Relaxed structures: Fm-3m Ag(111) on 4H SiC(11-20)

15 cells of Ag(111) on 2 of SiC(11-20), with [31-4] along [0001]; the film is strained by +2.9% and −3.9% in the plane and +0.5% along its normal. The learned potential PET-MAD placed the film on the substrate, for up to three pairs of terminations. DFT then relaxed up to 6 Å on each side of the interface, with the rest of the substrate held and the rest of the film rigid, and the same atoms of each slab alone.

The interface (Ag75C96Si96), relaxed in r2SCAN+rVV10:
267
Lattice="0 10.0628 0 -10.6485 0 0 0 0 43.2" pbc="T T F"
C -8.004 1.851 7.358
C -2.679 1.851 7.358
C -9.747 4.351 7.439
C -4.423 4.351 7.439
C -7.97 6.88 7.362
C -2.646 6.88 7.362
C -6.23 9.383 7.441
C -0.906 9.383 7.441
Si -7.798 0.123 7.599
Si -2.474 0.123 7.599
Si -9.568 2.62 7.627
Si -4.244 2.62 7.627
Si -8.181 5.153 7.603
Si -2.856 5.153 7.603
Si -6.407 7.652 7.629
Si -1.083 7.652 7.629
Si -7.104 2.509 8.849
Si -1.78 2.509 8.849
Si -8.872 7.544 8.849
Si -3.547 7.544 8.849
C -5.346 1.866 8.896
C -0.022 1.866 8.896
C -7.098 4.388 8.893
C -1.774 4.388 8.893
Si -5.347 5.022 8.874
Si -0.023 5.022 8.874
C -10.628 6.898 8.896
C -5.304 6.898 8.896
C -8.879 9.423 8.893
C -3.555 9.423 8.893
Si -10.631 10.053 8.876
Si -5.307 10.053 8.876
C -7.984 1.886 10.433
C -2.659 1.886 10.433
C -9.777 4.41 10.445
C -4.453 4.41 10.445
C -7.991 6.919 10.432
C -2.666 6.919 10.432
C -6.199 9.441 10.448
C -0.874 9.441 10.448
Si -9.764 2.518 10.464
Si -4.44 2.518 10.464
Si -8 5.029 10.46
Si -2.675 5.029 10.46
Si -6.21 7.549 10.464
Si -0.886 7.549 10.464
Si -7.976 10.06 10.46
Si -2.652 10.06 10.46
C -5.327 1.882 11.985
C -0.003 1.882 11.985
Si -7.102 2.513 11.978
Si -1.778 2.513 11.978
C -7.101 4.406 11.982
C -1.777 4.406 11.982
Si -5.327 5.027 11.984
Si -0.003 5.027 11.984
C -10.647 6.913 11.984
C -5.323 6.913 11.984
Si -8.872 7.545 11.978
Si -3.548 7.545 11.978
C -8.872 9.437 11.982
C -3.548 9.437 11.982
Si -10.646 10.059 11.984
Si -5.322 10.059 11.984
C -7.986 1.884 13.518
C -2.662 1.884 13.518
Si -9.761 2.515 13.518
Si -4.437 2.515 13.518
C -9.761 4.407 13.518
C -4.437 4.407 13.518
Si -7.986 5.03 13.518
Si -2.662 5.03 13.518
C -7.986 6.916 13.518
C -2.662 6.916 13.518
Si -6.212 7.546 13.518
Si -0.887 7.546 13.518
C -6.212 9.438 13.518
C -0.887 9.438 13.518
Si -7.986 10.062 13.518
Si -2.662 10.062 13.518
C -5.324 1.884 15.056
C 0 1.884 15.056
Si -7.099 2.515 15.056
Si -1.775 2.515 15.056
C -7.099 4.407 15.056
C -1.775 4.407 15.056
Si -5.324 5.03 15.056
Si 0 5.03 15.056
C -5.324 6.916 15.056
C 0 6.916 15.056
Si -8.874 7.546 15.056
Si -3.549 7.546 15.056
C -8.874 9.438 15.056
C -3.549 9.438 15.056
Si -5.324 10.062 15.056
Si 0 10.062 15.056
C -7.986 1.884 16.593
C -2.662 1.884 16.593
Si -9.761 2.515 16.593
Si -4.437 2.515 16.593
C -9.761 4.407 16.593
C -4.437 4.407 16.593
Si -7.986 5.03 16.593
Si -2.662 5.03 16.593
C -7.986 6.916 16.593
C -2.662 6.916 16.593
Si -6.212 7.546 16.593
Si -0.887 7.546 16.593
C -6.212 9.438 16.593
C -0.887 9.438 16.593
Si -7.986 10.062 16.593
Si -2.662 10.062 16.593
C -5.324 1.884 18.13
C 0 1.884 18.13
Si -7.099 2.515 18.13
Si -1.775 2.515 18.13
C -7.099 4.407 18.13
C -1.775 4.407 18.13
Si -5.324 5.03 18.13
Si 0 5.03 18.13
C -5.324 6.916 18.13
C 0 6.916 18.13
Si -8.874 7.546 18.13
Si -3.549 7.546 18.13
C -8.874 9.438 18.13
C -3.549 9.438 18.13
Si -5.324 10.062 18.13
Si 0 10.062 18.13
C -7.986 1.883 19.666
C -2.662 1.884 19.665
Si -9.761 2.514 19.671
Si -4.437 2.515 19.671
C -9.762 4.406 19.669
C -4.438 4.407 19.668
Si -7.988 5.029 19.667
Si -2.664 5.031 19.664
C -7.987 6.914 19.666
C -2.663 6.916 19.666
Si -6.213 7.546 19.672
Si -0.887 7.546 19.67
C -6.21 9.438 19.668
C -0.887 9.438 19.667
Si -7.985 10.06 19.665
Si -2.661 10.061 19.666
Si -5.32 0 21.209
C -10.645 1.885 21.209
C -5.319 1.885 21.212
Si -7.092 2.518 21.197
Si -1.769 2.52 21.195
C -7.102 4.406 21.2
C -1.778 4.409 21.193
Si -5.332 5.033 21.205
Si -0.005 5.033 21.207
C -5.328 6.917 21.213
C -0.005 6.917 21.207
Si -8.879 7.549 21.2
Si -3.558 7.553 21.198
C -8.87 9.437 21.195
C -3.548 9.441 21.197
Si -10.642 10.062 21.206
Si -2.653 0.001 22.749
C -7.996 1.864 22.732
C -2.671 1.872 22.735
C -9.741 4.387 22.737
C -4.425 4.397 22.739
Si -2.675 5.038 22.738
C -7.966 6.897 22.731
C -2.658 6.907 22.732
C -6.225 9.424 22.741
C -0.91 9.424 22.732
Si -7.978 10.055 22.746
Si -9.749 2.515 22.764
Si -4.429 2.515 22.767
Si -7.995 5.027 22.754
Si -6.22 7.545 22.773
Si -0.905 7.552 22.761
Si -1.679 2.574 24.133
C -8.933 9.383 24.144
Si -10.605 0.021 24.214
Si -5.282 0.007 24.237
C 0.001 1.853 24.249
Si -7.021 2.552 24.153
C -7.053 4.359 24.176
C -1.732 4.373 24.152
Si -5.377 5.053 24.219
Si -0.051 5.068 24.207
C -10.627 6.882 24.197
Si -8.956 7.577 24.16
Si -3.631 7.594 24.162
C -3.583 9.404 24.181
C -5.327 1.858 24.262
C -5.314 6.904 24.274
Ag -4.294 2.979 26.043
Ag -9.227 1.76 26.153
Ag -5.791 8.317 26.205
Ag -3.471 0.28 26.343
Ag -2.239 4.936 26.307
Ag -7.891 6.393 26.296
Ag -6.451 0.974 26.425
Ag -0.088 7.015 26.444
Ag -8.511 9.123 26.382
Ag -7.193 3.753 26.461
Ag -9.981 4.351 26.506
Ag -2.797 7.645 26.516
Ag -0.739 9.655 26.535
Ag -1.463 2.259 26.591
Ag -4.943 5.669 26.593
Ag -4.825 1.409 28.709
Ag -7.712 2.084 28.699
Ag -2.77 3.423 28.738
Ag -9.1 7.476 28.724
Ag -4.182 8.774 28.731
Ag -6.962 9.453 28.735
Ag -9.784 0.099 28.765
Ag -2.048 0.707 28.821
Ag -10.514 2.752 28.808
Ag -5.569 4.052 28.764
Ag -8.398 4.793 28.802
Ag -0.616 5.425 28.771
Ag -3.397 6.108 28.815
Ag -6.295 6.777 28.756
Ag -1.276 8.111 28.833
Ag -8.239 0.479 31.117
Ag -0.43 1.15 31.117
Ag -3.27 1.821 31.117
Ag -6.11 2.492 31.117
Ag -8.949 3.163 31.117
Ag -1.14 3.834 31.117
Ag -3.98 4.505 31.117
Ag -6.819 5.176 31.117
Ag -9.659 5.846 31.117
Ag -1.85 6.517 31.117
Ag -4.69 7.188 31.117
Ag -7.529 7.859 31.117
Ag -10.369 8.53 31.117
Ag -2.56 9.201 31.117
Ag -5.4 9.871 31.117
Ag -3.814 0.248 33.468
Ag -6.654 0.919 33.468
Ag -9.493 1.59 33.468
Ag -1.684 2.261 33.468
Ag -4.524 2.932 33.468
Ag -7.364 3.603 33.468
Ag -10.203 4.273 33.468
Ag -2.394 4.944 33.468
Ag -5.234 5.615 33.468
Ag -8.073 6.286 33.468
Ag -0.265 6.957 33.468
Ag -3.104 7.628 33.468
Ag -5.944 8.299 33.468
Ag -8.783 8.969 33.468
Ag -0.974 9.64 33.468
Ag -10.039 0.011 35.841
Ag -2.231 0.682 35.841
Ag -5.07 1.353 35.841
Ag -7.91 2.024 35.841
Ag -0.101 2.695 35.841
Ag -2.94 3.366 35.841
Ag -5.78 4.037 35.841
Ag -8.62 4.707 35.841
Ag -0.811 5.378 35.841
Ag -3.65 6.049 35.841
Ag -6.49 6.72 35.841
Ag -9.329 7.391 35.841
Ag -1.521 8.062 35.841
Ag -4.36 8.733 35.841
Ag -7.2 9.403 35.841

The strained slab of Fm-3m Ag(111) alone (Ag75), relaxed in r2SCAN+rVV10:
75
Lattice="0 10.0628 0 -10.6485 0 0 0 0 23.04" pbc="T T F"
Ag -3.598 0.323 6.838
Ag -6.437 0.994 6.839
Ag -9.277 1.664 6.838
Ag -1.468 2.335 6.839
Ag -4.308 3.006 6.839
Ag -7.147 3.677 6.838
Ag -9.986 4.348 6.838
Ag -2.178 5.019 6.839
Ag -5.017 5.69 6.839
Ag -7.857 6.36 6.839
Ag -0.048 7.031 6.839
Ag -2.888 7.702 6.839
Ag -5.727 8.373 6.839
Ag -8.567 9.044 6.839
Ag -0.759 9.714 6.839
Ag -9.825 0.082 9.186
Ag -2.017 0.752 9.186
Ag -4.856 1.423 9.186
Ag -7.696 2.094 9.186
Ag -10.535 2.765 9.186
Ag -2.726 3.436 9.186
Ag -5.566 4.107 9.186
Ag -8.405 4.777 9.186
Ag -0.596 5.448 9.186
Ag -3.436 6.119 9.186
Ag -6.276 6.79 9.186
Ag -9.115 7.461 9.186
Ag -1.306 8.132 9.186
Ag -4.146 8.802 9.186
Ag -6.986 9.473 9.186
Ag -8.241 0.506 11.52
Ag -0.432 1.177 11.52
Ag -3.272 1.848 11.52
Ag -6.111 2.519 11.52
Ag -8.951 3.19 11.52
Ag -1.142 3.861 11.52
Ag -3.982 4.531 11.52
Ag -6.821 5.202 11.52
Ag -9.661 5.873 11.52
Ag -1.852 6.544 11.52
Ag -4.691 7.215 11.52
Ag -7.531 7.886 11.52
Ag -10.371 8.556 11.52
Ag -2.562 9.227 11.52
Ag -5.401 9.898 11.52
Ag -3.816 0.275 13.871
Ag -6.655 0.946 13.871
Ag -9.495 1.617 13.871
Ag -1.686 2.288 13.871
Ag -4.526 2.958 13.871
Ag -7.365 3.629 13.871
Ag -10.205 4.3 13.871
Ag -2.396 4.971 13.871
Ag -5.236 5.642 13.871
Ag -8.075 6.313 13.871
Ag -0.266 6.984 13.871
Ag -3.106 7.654 13.871
Ag -5.945 8.325 13.871
Ag -8.785 8.996 13.871
Ag -0.976 9.667 13.871
Ag -10.041 0.038 16.243
Ag -2.232 0.709 16.243
Ag -5.072 1.38 16.243
Ag -7.911 2.051 16.243
Ag -0.102 2.722 16.243
Ag -2.942 3.393 16.243
Ag -5.782 4.063 16.243
Ag -8.621 4.734 16.243
Ag -0.812 5.405 16.243
Ag -3.652 6.076 16.243
Ag -6.492 6.747 16.243
Ag -9.331 7.418 16.243
Ag -1.522 8.088 16.243
Ag -4.362 8.759 16.243
Ag -7.202 9.43 16.243
